Relaxed crystal structures

Ba2TeF2 (I4/mmm), relaxed in rev-vdW-DF2:
{"group": "I4/mmm", "cell": {"a": 4.365, "c": 13.911}, "sites": [["Ba", "4e", 0, 0, 0.3573], ["Te", "2a", 0, 0, 0], ["F", "4d", 0, 0.5, 0.25]]}

NaHgF3 (R3c), relaxed in rev-vdW-DF2:
{"group": "R3c", "cell": {"a": 5.899, "c": 15.07}, "sites": [["Na", "6a", 0, 0, 0], ["Hg", "6a", 0, 0, 0.2168], ["F", "18b", 0.0054, 0.297, 0.1052]]}

NaHgF3 (Pnma), relaxed in rev-vdW-DF2:
{"group": "Pnma", "cell": {"a": 6.119, "b": 8.493, "c": 5.849}, "sites": [["Na", "4c", 0.058, 0.25, 0.9956], ["Hg", "4b", 0, 0, 0.5], ["F", "4c", 0.4032, 0.25, 0.149], ["F", "8d", 0.3306, 0.0751, 0.6788]]}

InF3 (R-3c), relaxed in rev-vdW-DF2:
{"group": "R-3c", "cell": {"a": 5.25, "c": 14.737}, "sites": [["In", "6b", 0, 0, 0], ["F", "18e", 0.3542, 0, 0.25]]}

Rb2OsO2F4 (C2/m), relaxed in rev-vdW-DF2:
{"group": "C2/m", "cell": {"a": 10.116, "b": 6.135, "c": 4.774, "beta": 91.1}, "sites": [["Rb", "4i", 0.3366, 0, 0.703], ["Os", "2a", 0, 0, 0], ["O", "4i", 0.1353, 0, 0.234], ["F", "8j", 0.0855, 0.2413, 0.7876]]}

Rb2OsO2F4 (I4/mmm), relaxed in rev-vdW-DF2:
{"group": "I4/mmm", "cell": {"a": 6.259, "c": 8.221}, "sites": [["Rb", "4d", 0, 0.5, 0.25], ["Os", "2a", 0, 0, 0], ["O", "4e", 0, 0, 0.213], ["F", "8h", 0.2254, 0.2254, 0]]}
